Relaxed structures from a DFT study of the aqueous cleavage of the Ge-H bond of Ge(SiH3)3-H (a cluster model of SiGe) by HF2⁻; 3 further explicit waters

They can include metastable forms and fragments. Learned potentials proposed many of the starting structures.

The reactants' complex (2 F, 1 Ge, 17 H, 3 O and 3 Si atoms, charge -1, singlet), relaxed in B3LYP-D4 in a continuum of water:
26
pbc="F F F"
Si 0.953 -0.474 -2.488
Ge 1.271 -0.258 -0.129
Si 3.449 0.624 0.309
Si 1.043 -2.388 0.931
H 0.224 0.716 0.443
F -1.593 3.106 0.607
F -1.43 2.033 2.618
O -2.558 -0.976 -0.361
O -2.04 -0.624 2.376
O -2.128 1.509 -1.425
H 0.978 0.856 -3.152
H 2.047 -1.303 -3.059
H -0.342 -1.135 -2.794
H 4.485 -0.293 -0.234
H 3.62 1.955 -0.331
H 3.677 0.774 1.771
H 2.135 -3.284 0.465
H -0.257 -3.022 0.59
H 1.142 -2.261 2.409
H -1.504 2.558 1.638
H -2.392 -0.093 -0.777
H -1.913 -1.571 -0.771
H -2.197 -0.758 1.415
H -1.805 0.324 2.46
H -1.936 2.128 -0.673
H -2.93 1.858 -1.841

The products' complex (2 F, 1 Ge, 17 H, 3 O and 3 Si atoms, charge -1, singlet), relaxed in B3LYP-D4 in a continuum of water:
26
pbc="F F F"
Si -1.653 -1.159 -1.807
Ge -1.4 0.239 0.113
Si -0.214 2.293 -0.18
Si -1.29 -0.813 2.253
H -3.587 -2.754 0.541
F 0.75 -0.609 0.003
F -3.168 0.939 0.216
O 2.592 0.138 1.7
O 3.983 1.249 -0.49
O 2.258 -0.292 -2.106
H -1.294 -2.562 -1.477
H -3.052 -1.138 -2.313
H -0.761 -0.69 -2.899
H 0.733 2.508 0.945
H -1.15 3.449 -0.227
H 0.556 2.267 -1.449
H -0.967 -2.256 2.103
H -2.582 -0.694 2.981
H -0.232 -0.177 3.08
H -3.973 -2.097 0.532
H 1.856 -0.155 1.098
H 2.187 0.802 2.277
H 3.579 0.945 0.353
H 3.447 0.776 -1.165
H 1.742 0.22 -2.746
H 1.642 -0.429 -1.336
